Relaxed structures from a DFT study of interstitial H near the interface of SiO2 on Si(111)

They can include metastable forms and reference structures, such as a clean host or a free molecule. Learned potentials proposed many of the starting structures, and made any amorphous part.

A periodic cell (H7O85Si182, net moment 1 μB), relaxed in r2SCAN:
274
Lattice="11.5491 0 0 0 13.3358 0 -0.2515 0.7446 30.4363" pbc="T T T"
Si 11.304 0.317 0.373
Si 9.623 3.589 0.502
Si 7.651 0.204 0.606
Si 9.597 10.226 0.649
Si 2.011 3.458 0.718
Si 0.058 6.894 0.714
Si 3.791 6.938 0.738
Si 5.63 10.317 0.694
Si 3.789 0.381 0.781
Si 5.731 3.589 0.789
Si 7.652 6.839 0.839
Si 1.896 10.274 0.775
Si 0 2.437 1.393
Si 7.711 2.457 1.361
Si 7.614 9.147 1.362
Si 9.586 12.443 1.422
Si 1.929 5.717 1.471
Si 9.652 5.774 1.453
Si 11.516 9.127 1.476
Si 5.709 12.52 1.475
Si 5.695 5.803 1.566
Si 3.792 9.142 1.558
Si 1.979 12.461 1.612
Si 3.874 2.499 1.727
Si -0.021 2.456 3.781
Si 7.698 2.462 3.759
Si 1.912 5.763 3.837
Si 9.628 5.783 3.815
Si 7.656 9.145 3.759
Si 11.513 9.129 3.832
Si 5.741 12.489 3.84
Si 9.61 12.473 3.789
Si 5.725 5.806 3.901
Si 3.818 9.138 3.895
Si 1.928 12.469 3.933
Si 3.842 2.476 4.021
Si 9.603 1.354 4.587
Si -0.019 4.665 4.619
Si 7.683 4.683 4.586
Si 1.883 8.001 4.613
Si 5.755 8.039 4.64
Si 9.575 8.021 4.587
Si -0.033 11.354 4.62
Si 7.677 11.36 4.583
Si 1.88 1.359 4.677
Si 5.794 1.358 4.657
Si 3.817 4.706 4.717
Si 3.847 11.356 4.69
Si 1.877 1.357 7.029
Si 5.771 1.353 7.006
Si 9.596 1.356 6.957
Si -0.026 4.684 6.976
Si 3.817 4.702 7.047
Si 7.679 4.693 6.952
Si 1.888 8.014 6.968
Si 5.754 8.037 6.996
Si 9.582 8.025 6.963
Si -0.042 11.356 6.976
Si 3.833 11.357 7.036
Si 7.676 11.354 6.955
Si 9.591 3.579 7.746
Si -0.054 0.236 7.786
Si 7.684 0.232 7.766
Si 3.824 0.255 7.795
Si 1.884 3.583 7.797
Si 5.763 3.585 7.763
Si -0.039 6.914 7.755
Si 3.817 6.931 7.78
Si 7.665 6.91 7.775
Si 1.878 10.237 7.756
Si 9.588 10.245 7.771
Si 5.763 10.253 7.794
Si 1.882 3.589 10.142
Si 5.763 3.588 10.11
Si 9.586 3.59 10.099
Si -0.03 6.923 10.119
Si 3.813 6.925 10.127
Si 7.659 6.922 10.144
Si 1.864 10.235 10.111
Si 5.75 10.258 10.147
Si 9.586 10.255 10.139
Si -0.066 13.575 10.146
Si 7.667 13.571 10.12
Si 3.814 0.259 10.16
Si -0.059 2.475 10.896
Si 3.83 2.509 10.899
Si 7.678 2.458 10.889
Si 1.893 5.811 10.924
Si 5.723 5.799 10.918
Si 9.596 5.815 10.891
Si -0.057 9.131 10.949
Si 3.801 9.15 10.886
Si 7.67 9.15 10.937
Si 1.869 12.454 10.889
Si 5.743 12.476 10.942
Si 9.557 12.469 10.967
Si -0.059 2.482 13.241
Si 3.837 2.54 13.246
Si 7.686 2.458 13.239
Si 9.607 5.826 13.24
Si 3.786 9.151 13.228
Si 1.851 12.442 13.235
Si 1.9 5.813 13.287
Si 5.71 5.793 13.28
Si -0.076 9.128 13.329
Si 7.665 9.162 13.298
Si 5.733 12.483 13.309
Si 9.524 12.483 13.342
Si 1.907 1.367 13.859
Si 7.685 4.692 13.941
Si 5.736 1.401 14.027
Si -0.034 4.699 14.039
Si 5.716 8.042 13.963
Si 3.787 11.358 14.03
Si 9.592 1.384 14.127
Si 1.887 8.033 14.063
Si 9.535 8.006 14.144
Si -0.102 11.368 14.076
Si 3.79 4.725 14.199
Si 7.612 11.351 14.206
Si 1.937 1.348 16.145
Si 7.702 4.664 16.255
Si 5.701 8.049 16.28
Si 5.723 1.417 16.368
Si -0.01 4.717 16.389
Si 1.891 8.042 16.417
Si 3.746 11.352 16.376
Si 11.377 11.366 16.435
Si 9.613 1.415 16.522
Si 9.49 7.945 16.539
Si 7.56 11.337 16.633
Si 3.782 4.737 16.65
Si 3.809 13.589 17.047
Si 1.77 10.283 17.098
Si 0.071 13.626 17.082
Si 1.819 3.455 17.171
Si 5.812 3.643 17.168
Si 7.457 6.796 17.167
Si -0.027 6.933 17.188
Si 7.613 13.655 17.181
Si 9.619 3.688 17.253
Si 3.858 7.059 17.323
Si 5.559 10.167 17.285
Si 9.498 10.158 17.33
H 3.768 13.622 18.528
O 0.529 0.462 18.669
O 1.519 3.002 18.749
O 6.918 6.475 18.719
O 1.639 10.329 18.73
O 7.414 0.565 18.804
O 6.166 3.872 18.775
O 9.715 3.931 18.893
O 4.127 7.462 18.927
O 5.224 9.876 18.898
O 9.557 9.923 18.979
Si 0.151 6.848 19.522
Si 1.179 1.644 19.57
Si 6.558 5.181 19.659
H 1.182 5.865 19.927
Si 4.512 8.756 19.864
O 10.224 6.312 20.041
O 7.984 11.685 20.035
O 0.575 8.317 20.128
Si 9.509 4.853 20.224
Si 1.59 9.592 20.158
Si 8.014 13.29 20.158
O 2.517 1.098 20.292
Si 8.893 10.395 20.379
O 9.515 13.823 20.373
O 7.916 4.925 20.499
O 3.114 9.214 20.534
O 5.28 5.39 20.645
O 0.107 1.938 20.738
O 5.5 8.538 21.148
O 7.958 9.282 21.08
O 1.094 10.694 21.22
O 10.029 10.765 21.446
O 7.155 13.745 21.412
Si 10.615 0.933 21.461
O 10.153 4.201 21.533
O 4.747 1.427 21.554
Si 3.149 1.481 21.72
Si -0.136 11.328 22.031
O -0.17 12.942 21.968
Si 6.664 9.235 22.055
O 2.67 2.97 22.159
Si 5.127 5.553 22.249
Si 6.021 0.921 22.395
O 1.294 6.803 22.626
O 6.269 10.723 22.572
O 9.987 1.825 22.667
O 6.551 6.183 22.655
O 3.858 6.468 22.705
Si 10.402 3.39 22.893
O 2.65 13.783 22.872
H 0.517 7.204 23.021
O 5.063 4.15 23.052
O 6.64 2.1 23.294
O 0.387 3.464 23.31
O 5.565 13.077 23.375
O 6.997 8.495 23.477
Si 1.957 3.405 23.555
Si 2.505 6.355 23.61
O 0 10.858 23.557
Si 6.021 11.629 23.888
Si 6.931 6.968 23.999
Si 5.964 3.314 24.098
O 9.625 4.082 24.115
O 2.441 4.823 24.096
Si 2.247 0.718 24.426
O 8.357 6.424 24.566
O 2.315 2.307 24.686
O 0.721 13.612 24.663
O 7.146 4.156 24.773
O 4.809 11.09 24.805
O 7.331 11.77 24.844
H 9.84 13.03 24.803
Si 8.567 4.865 25.017
O 2.376 7.179 25.007
Si 0.71 10.592 24.971
O 2.292 10.881 24.958
O 5.727 6.654 25.062
O 5.011 2.787 25.293
O 0.563 9.03 25.3
O 3.266 13.262 25.397
Si 3.53 11.677 25.6
Si 11.067 13.054 25.593
Si 1.466 7.952 26.095
O 0.003 11.563 26.053
Si 7.548 12.021 26.433
O 8.967 4.828 26.578
Si 5.665 6.227 26.634
O 7.564 13.595 26.796
Si 4.991 3.171 26.867
O 0.343 7.126 26.949
O 8.942 11.321 26.877
O 10.85 13.981 26.887
O 5.645 4.653 26.986
O 7.008 6.912 27.181
O 2.46 8.617 27.191
O 3.757 11.449 27.189
O 4.321 6.788 27.301
O 6.367 11.336 27.27
O 10.844 3.271 27.436
O 3.509 3.153 27.49
O 5.827 2.065 27.69
O 8.347 2.574 27.693
Si 9.356 3.819 27.778
O 10.618 9.366 27.766
Si 7.281 1.403 27.906
Si 11.3 1.792 27.912
O 4.927 9.228 27.945
Si 3.764 8.113 28.011
Si 9.284 10.252 28.039
Si 5.032 10.839 27.987
O 1.352 1.768 28.056
O 9.465 7.05 28.095
Si 10.904 7.783 28.062
O 8.035 9.213 28.119
Si 7.952 7.604 28.256
Si 2.594 2.586 28.687
O 10.512 1.533 29.308
O 9.307 4.446 29.279
O 7.355 0.788 29.398
O 9.426 11.048 29.436
O 2.033 3.855 29.549
O 0.029 7.619 29.515
O 3.402 7.773 29.537
O 5.075 11.301 29.524
O 3.408 1.517 29.61
H 5.305 4.351 29.744
O 7.282 7.257 29.668
H 1.683 11.065 29.719
H 0.634 13.536 30.289

A periodic cell (H7O85Si182, charge -1), relaxed in r2SCAN:
274
Lattice="11.5491 0 0 0 13.3358 0 -0.2515 0.7446 30.4363" pbc="T T T"
H 1.771 1.553 0.24
Si 7.594 0.185 0.647
Si 1.919 3.151 0.598
Si 9.472 3.63 0.58
Si 11.409 0.302 0.709
Si 3.768 0.417 0.741
Si 9.564 10.237 0.682
Si 1.827 10.28 0.731
Si 5.586 10.322 0.701
Si 5.63 3.599 0.826
Si 0.064 6.862 0.75
Si 3.695 6.909 0.753
Si 7.592 6.846 0.859
Si 7.595 2.453 1.392
Si 1.89 5.567 1.423
Si 7.565 9.154 1.354
Si 1.835 12.54 1.405
Si 11.357 2.524 1.459
Si 9.597 5.815 1.479
Si 3.726 9.14 1.515
Si 11.475 9.11 1.482
Si 5.643 12.524 1.475
Si 9.524 12.451 1.468
Si 5.627 5.817 1.58
Si 3.806 2.488 1.774
Si 7.619 2.461 3.784
Si 11.428 2.505 3.822
Si 1.857 5.76 3.788
Si 9.569 5.796 3.835
Si 11.462 9.134 3.833
Si 7.596 9.151 3.756
Si 1.833 12.495 3.787
Si 5.67 12.495 3.835
Si 9.526 12.469 3.822
Si 5.662 5.81 3.911
Si 3.751 9.147 3.86
Si 3.769 2.487 4.054
Si 1.792 1.361 4.645
Si 9.528 1.356 4.612
Si 7.622 4.69 4.595
Si 11.481 4.702 4.644
Si 1.831 7.99 4.594
Si 9.517 8.036 4.591
Si 5.688 8.05 4.628
Si 3.741 11.382 4.622
Si 7.596 11.361 4.597
Si 11.462 11.37 4.595
Si 5.717 1.357 4.674
Si 3.746 4.721 4.723
Si 1.813 1.355 7.005
Si 5.713 1.353 7.018
Si 9.531 1.359 6.974
Si 3.764 4.711 7.049
Si 7.626 4.699 6.957
Si 11.473 4.703 6.992
Si 1.841 8.019 6.953
Si 5.697 8.048 6.986
Si 9.531 8.035 6.965
Si 3.756 11.375 6.985
Si 7.613 11.358 6.963
Si 11.46 11.367 6.957
Si 1.825 10.242 7.744
Si 7.625 0.232 7.783
Si 11.44 0.239 7.787
Si 3.76 0.259 7.785
Si 1.833 3.583 7.789
Si 5.709 3.589 7.764
Si 9.54 3.587 7.751
Si 3.766 6.939 7.78
Si 7.611 6.921 7.77
Si 11.464 6.929 7.761
Si 5.686 10.268 7.773
Si 9.54 10.256 7.763
Si 1.843 3.587 10.136
Si 5.724 3.591 10.11
Si 9.546 3.594 10.102
Si -0.067 6.931 10.122
Si 3.774 6.929 10.127
Si 7.618 6.928 10.139
Si 1.825 10.239 10.102
Si 5.697 10.266 10.133
Si 9.548 10.261 10.133
Si 7.623 13.57 10.133
Si 11.443 13.575 10.147
Si 3.769 0.259 10.154
Si 3.792 2.509 10.898
Si 7.639 2.46 10.894
Si 11.453 2.476 10.895
Si 1.856 5.811 10.921
Si 5.686 5.802 10.919
Si 9.557 5.82 10.889
Si 11.456 9.138 10.95
Si 3.758 9.153 10.888
Si 7.625 9.159 10.924
Si 1.83 12.453 10.891
Si 5.698 12.478 10.946
Si 9.52 12.47 10.973
Si -0.083 2.48 13.239
Si 3.814 2.536 13.246
Si 7.661 2.458 13.243
Si 9.581 5.825 13.237
Si 3.76 9.151 13.229
Si 1.828 12.438 13.239
Si 1.876 5.812 13.285
Si 5.686 5.792 13.281
Si -0.099 9.129 13.329
Si 7.637 9.165 13.288
Si 5.704 12.481 13.315
Si 9.501 12.48 13.349
Si 1.883 1.365 13.859
Si 7.662 4.691 13.948
Si 5.714 1.399 14.034
Si -0.057 4.698 14.037
Si 5.692 8.041 13.964
Si 3.763 11.354 14.042
Si 9.57 1.383 14.129
Si 1.865 8.031 14.068
Si 9.51 8.006 14.133
Si 11.428 11.367 14.084
Si 3.767 4.723 14.198
Si 7.588 11.349 14.21
Si 1.929 1.343 16.144
Si 7.697 4.658 16.263
Si 5.694 8.043 16.282
Si 5.716 1.412 16.378
Si -0.017 4.711 16.388
Si 1.885 8.038 16.425
Si 3.741 11.342 16.39
Si 11.378 11.36 16.444
Si 9.607 1.408 16.523
Si 9.48 7.941 16.527
Si 3.774 4.732 16.649
Si 7.556 11.329 16.639
Si 3.801 13.583 17.049
Si 1.768 10.276 17.122
Si 0.067 13.62 17.088
Si 1.815 3.449 17.172
Si 5.804 3.642 17.175
Si 7.454 6.792 17.169
Si -0.038 6.928 17.185
Si 7.611 13.647 17.188
Si 9.619 3.679 17.257
Si 3.855 7.051 17.331
Si 9.502 10.149 17.327
Si 5.559 10.156 17.298
H 3.755 13.617 18.529
O 6.927 6.476 18.727
O 0.536 13.789 18.672
O 7.431 0.552 18.814
O 1.524 2.993 18.752
O 6.151 3.879 18.783
O 1.649 10.319 18.756
O 9.737 3.911 18.898
O 4.139 7.444 18.936
O 5.241 9.855 18.913
O 9.587 9.892 18.972
Si 0.163 6.834 19.516
Si 1.196 1.631 19.572
Si 6.57 5.181 19.666
H 1.202 5.849 19.895
Si 4.537 8.731 19.88
O 8.026 11.66 20.011
O 10.247 6.29 20.055
O 0.597 8.294 20.136
Si 9.528 4.831 20.23
Si 1.612 9.57 20.18
Si 8.044 13.263 20.156
O 2.538 1.085 20.285
Si 8.925 10.368 20.371
O 9.538 13.811 20.381
O 7.934 4.907 20.488
O 3.139 9.193 20.551
O 0.131 1.919 20.746
O 5.315 5.4 20.675
O 7.988 9.254 21.065
O 5.534 8.505 21.16
O 1.117 10.656 21.26
O 10.054 10.741 21.443
O 7.185 13.68 21.419
Si 10.64 0.913 21.471
O 4.782 1.366 21.536
O 10.16 4.178 21.544
Si 3.186 1.454 21.711
O -0.148 12.917 21.97
O 2.751 2.956 22.145
Si 6.713 9.19 22.065
Si -0.12 11.304 22.053
Si 5.199 5.543 22.285
Si 6.05 0.87 22.394
O 1.38 6.8 22.596
O 6.309 10.672 22.588
O 10.024 1.807 22.681
O 6.644 6.141 22.676
O 3.94 6.466 22.755
Si 10.459 3.37 22.898
O 2.669 13.768 22.864
H 0.592 7.193 22.978
O 5.138 4.131 23.067
O 6.679 2.056 23.272
O 0.459 3.431 23.253
O 5.592 13.031 23.377
Si 2.024 3.388 23.537
O 7.097 8.447 23.473
Si 2.559 6.347 23.619
O -0.014 10.851 23.585
Si 6.049 11.585 23.899
Si 7.023 6.924 24.025
Si 6.044 3.278 24.097
O 9.743 4.071 24.148
O 2.486 4.81 24.082
Si 2.289 0.704 24.428
O 8.426 6.362 24.64
O 2.378 2.295 24.671
O 0.763 13.61 24.68
O 7.258 4.079 24.764
O 4.825 11.043 24.796
O 2.302 10.879 24.938
O 7.354 11.73 24.857
H 9.878 13.095 24.907
O 2.371 7.16 25.013
Si 0.719 10.593 24.993
Si 8.661 4.796 25.077
O 5.791 6.64 25.058
O 5.097 2.767 25.294
O 0.578 9.031 25.323
O 3.317 13.238 25.379
Si 3.553 11.648 25.592
Si 11.129 13.087 25.662
Si 1.472 7.939 26.112
O 0.039 11.575 26.083
Si 7.56 11.967 26.453
O 9.086 4.672 26.628
Si 5.722 6.238 26.638
O 7.559 13.535 26.825
Si 5.093 3.19 26.861
O 8.956 11.277 26.895
O 10.977 0.684 26.954
O 5.774 4.662 26.961
O 0.346 7.122 26.965
O 7.05 6.955 27.175
O 2.486 8.589 27.192
O 3.767 11.41 27.177
O 4.361 6.771 27.291
O 6.371 11.263 27.26
O 3.615 3.22 27.452
O 5.933 2.099 27.689
O 8.492 2.417 27.785
O 10.632 9.356 27.801
Si 7.323 1.341 27.95
O 10.931 3.19 27.851
Si 9.407 3.727 27.914
O 1.552 1.792 28.022
Si 3.772 8.069 28.034
O 4.923 9.199 27.999
Si 5.032 10.808 28.002
Si -0.045 1.688 28.099
O 9.476 7.032 28.115
Si 10.915 7.77 28.095
Si 9.304 10.246 28.091
O 8.059 9.207 28.209
Si 7.97 7.596 28.302
Si 2.725 2.688 28.694
O 9.159 4.442 29.348
O 7.329 0.722 29.437
O 2.194 4.056 29.437
O 10.982 1.077 29.498
O 0.03 7.607 29.544
O 3.38 7.709 29.539
O 9.438 11.073 29.466
O 5.071 11.318 29.52
O 3.634 1.655 29.589
O 7.265 7.22 29.687
H 1.594 10.964 29.674
H 5.226 4.361 29.779

A periodic cell (H7O85Si182, charge -1), relaxed in r2SCAN:
274
Lattice="11.5491 0 0 0 13.3358 0 -0.2515 0.7446 30.4363" pbc="T T T"
Si 7.582 0.189 0.643
Si 11.384 0.276 0.646
Si 9.528 3.613 0.554
Si 1.946 3.462 0.726
Si 0.01 6.901 0.736
Si 3.743 6.939 0.74
Si 1.824 10.239 0.666
Si 5.596 10.344 0.692
Si 9.576 10.266 0.671
Si 3.741 0.387 0.788
Si 5.654 3.603 0.802
Si 7.602 6.861 0.843
Si 7.58 9.174 1.347
Si 1.789 12.495 1.302
Si 7.625 2.456 1.38
Si 11.45 2.498 1.423
Si 1.88 5.722 1.48
Si 9.592 5.799 1.472
Si 11.472 9.133 1.49
Si 3.736 9.16 1.514
Si 5.644 12.528 1.508
Si 9.514 12.474 1.483
Si 5.65 5.817 1.573
Si 3.801 2.506 1.737
H 3.496 0.091 3.037
Si 2.128 12.645 3.63
Si 7.635 2.46 3.775
Si 11.451 2.501 3.805
Si 1.868 5.774 3.845
Si 9.579 5.812 3.83
Si 7.625 9.172 3.752
Si 11.479 9.187 3.844
Si 9.608 12.454 3.84
Si 5.695 5.824 3.906
Si 3.771 9.127 3.863
Si 5.714 12.479 3.855
Si 3.781 2.507 4.025
Si 0.071 11.436 4.549
Si 1.81 1.4 4.646
Si 5.723 1.357 4.646
Si 9.548 1.353 4.588
Si 7.644 4.686 4.584
Si 11.478 4.699 4.63
Si 1.832 8.013 4.596
Si 5.723 8.057 4.615
Si 9.546 8.053 4.575
Si 3.803 11.341 4.635
Si 7.658 11.38 4.594
Si 3.786 4.732 4.715
Si 7.64 4.703 6.948
Si 11.477 11.368 6.91
Si 1.822 1.356 6.999
Si 5.725 1.359 6.993
Si 9.555 1.363 6.954
Si 3.78 4.715 7.042
Si 11.484 4.7 6.982
Si 1.853 8.029 6.953
Si 9.547 8.046 6.952
Si 5.714 8.053 6.976
Si 3.769 11.361 6.988
Si 7.643 11.356 6.956
Si 9.552 3.587 7.742
Si 11.476 6.931 7.746
Si 1.827 10.251 7.74
Si 7.641 0.238 7.757
Si 11.453 0.229 7.77
Si 3.775 0.258 7.765
Si 1.847 3.584 7.778
Si 5.724 3.591 7.753
Si 3.78 6.944 7.769
Si 7.629 6.927 7.757
Si 5.709 10.271 7.766
Si 9.57 10.266 7.756
Si 3.778 0.259 10.135
Si 1.852 3.591 10.125
Si 5.733 3.592 10.099
Si 9.555 3.595 10.093
Si -0.059 6.932 10.109
Si 3.784 6.933 10.116
Si 7.628 6.93 10.127
Si 1.831 10.238 10.095
Si 5.712 10.265 10.124
Si 9.559 10.26 10.124
Si 7.634 13.575 10.111
Si 11.451 13.575 10.13
Si -0.087 2.475 10.882
Si 3.8 2.508 10.882
Si 7.648 2.461 10.882
Si 1.864 5.814 10.908
Si 5.695 5.804 10.906
Si 9.566 5.822 10.879
Si -0.086 9.137 10.944
Si 3.768 9.156 10.877
Si 7.637 9.159 10.917
Si 1.838 12.455 10.877
Si 5.708 12.481 10.927
Si 9.527 12.471 10.957
Si -0.08 2.481 13.227
Si 3.817 2.537 13.231
Si 7.665 2.459 13.232
Si 9.584 5.828 13.228
Si 3.764 9.152 13.218
Si 1.831 12.441 13.224
Si 1.879 5.814 13.272
Si 5.69 5.794 13.268
Si -0.097 9.128 13.322
Si 7.64 9.163 13.28
Si 5.708 12.483 13.296
Si 9.504 12.482 13.333
Si 1.886 1.366 13.846
Si 7.665 4.692 13.936
Si 5.717 1.399 14.02
Si -0.054 4.699 14.024
Si 5.695 8.041 13.954
Si 3.767 11.356 14.026
Si 9.572 1.383 14.118
Si 1.868 8.032 14.056
Si 9.512 8.008 14.132
Si 11.43 11.368 14.069
Si 3.77 4.724 14.182
Si 7.59 11.351 14.194
Si 1.927 1.345 16.131
Si 7.694 4.659 16.252
Si 5.69 8.042 16.272
Si 5.714 1.412 16.363
Si -0.022 4.712 16.374
Si 1.882 8.037 16.413
Si 3.738 11.344 16.375
Si 11.374 11.363 16.429
Si 9.604 1.407 16.514
Si 9.475 7.945 16.528
Si 3.772 4.732 16.634
Si 7.548 11.332 16.622
Si 3.798 13.584 17.036
Si 1.764 10.276 17.103
Si 0.066 13.621 17.075
Si 1.811 3.453 17.157
Si 5.801 3.64 17.161
Si 9.614 3.678 17.245
Si 7.447 6.791 17.164
Si -0.041 6.928 17.175
Si 7.605 13.647 17.179
Si 3.85 7.049 17.317
Si 5.553 10.156 17.285
Si 9.492 10.16 17.315
H 3.753 13.619 18.516
O 0.537 0.455 18.66
O 1.517 3.001 18.738
O 6.913 6.471 18.721
O 1.645 10.315 18.738
O 7.416 0.547 18.806
O 6.146 3.871 18.772
O 9.729 3.911 18.888
O 4.13 7.441 18.925
O 5.234 9.853 18.902
O 9.564 9.933 18.966
Si 0.155 6.831 19.505
Si 1.192 1.638 19.556
Si 6.558 5.173 19.656
H 1.19 5.845 19.895
Si 4.528 8.728 19.865
O 10.236 6.29 20.043
O 0.588 8.293 20.123
O 7.984 11.674 20.058
Si 9.517 4.831 20.217
Si 1.604 9.567 20.161
Si 8.027 13.281 20.158
O 2.537 1.101 20.272
Si 8.902 10.383 20.371
O 9.536 13.802 20.355
O 7.923 4.904 20.48
O 3.13 9.191 20.537
O 0.126 1.921 20.732
O 5.299 5.38 20.666
O 5.522 8.497 21.147
O 7.978 9.25 21.054
O 1.107 10.655 21.238
Si 10.635 0.909 21.447
O 10.04 10.742 21.44
O 7.195 13.763 21.421
O 4.772 1.404 21.538
O 10.15 4.178 21.533
Si 3.174 1.473 21.7
Si -0.127 11.304 22.032
O -0.151 12.917 21.951
O 2.718 2.968 22.141
Si 6.701 9.181 22.05
Si 5.175 5.528 22.274
Si 6.031 0.888 22.397
O 1.358 6.809 22.602
O 6.302 10.66 22.583
O 10.007 1.797 22.657
O 6.619 6.127 22.665
O 3.917 6.455 22.744
O 2.662 13.778 22.848
Si 10.432 3.36 22.884
H 0.579 7.219 22.983
O 5.108 4.122 23.07
O 6.62 2.038 23.35
O 0.425 3.43 23.266
O 5.564 13.01 23.327
Si 1.992 3.391 23.535
O 7.081 8.435 23.458
Si 2.54 6.348 23.616
O -0.011 10.848 23.564
Si 6.035 11.583 23.883
Si 7.003 6.915 24.008
Si 5.99 3.287 24.133
O 9.687 4.041 24.129
O 2.454 4.812 24.084
Si 2.274 0.704 24.409
O 8.409 6.356 24.616
O 2.354 2.294 24.665
O 0.75 13.599 24.654
O 7.211 4.088 24.789
O 4.816 11.046 24.79
O 7.336 11.754 24.845
H 9.862 13.066 24.846
O 2.295 10.874 24.937
O 5.775 6.629 25.047
O 2.37 7.163 25.013
Si 0.712 10.588 24.974
Si 8.629 4.793 25.061
O 5.027 2.831 25.344
O 0.569 9.026 25.303
O 3.304 13.241 25.362
Si 3.543 11.653 25.583
Si 11.104 13.07 25.616
Si 1.465 7.945 26.103
O 0.02 11.566 26.059
Si 7.539 11.988 26.442
O 9.065 4.695 26.611
Si 5.714 6.264 26.635
O 7.517 13.558 26.816
O 10.928 0.673 26.902
Si 5.063 3.238 26.914
O 8.941 11.309 26.888
O 5.769 4.698 27.009
O 0.34 7.131 26.961
O 7.03 7.012 27.153
O 2.469 8.606 27.188
O 6.359 11.268 27.246
O 3.757 11.428 27.17
O 4.345 6.799 27.27
O 3.594 3.298 27.551
O 5.897 2.121 27.715
O 10.919 3.189 27.75
O 8.46 2.442 27.769
O 10.624 9.375 27.784
Si 7.296 1.361 27.948
Si 9.402 3.736 27.878
Si -0.073 1.688 28.021
O 1.532 1.758 27.951
Si 3.758 8.089 28.027
O 4.904 9.221 28.015
Si 5.021 10.83 28.001
O 9.46 7.055 28.088
Si 10.901 7.789 28.079
Si 9.303 10.277 28.082
O 8.057 9.241 28.215
Si 7.96 7.629 28.287
Si 2.677 2.627 28.697
O 9.209 4.442 29.323
O 7.324 0.735 29.43
O 10.959 1.129 29.44
O 0.007 7.616 29.534
O 3.372 7.692 29.528
O 9.457 11.104 29.453
O 5.07 11.352 29.513
O 3.537 1.601 29.608
O 1.974 3.824 29.561
H 1.608 10.839 29.615
O 7.262 7.236 29.67
H 5.253 4.378 29.754
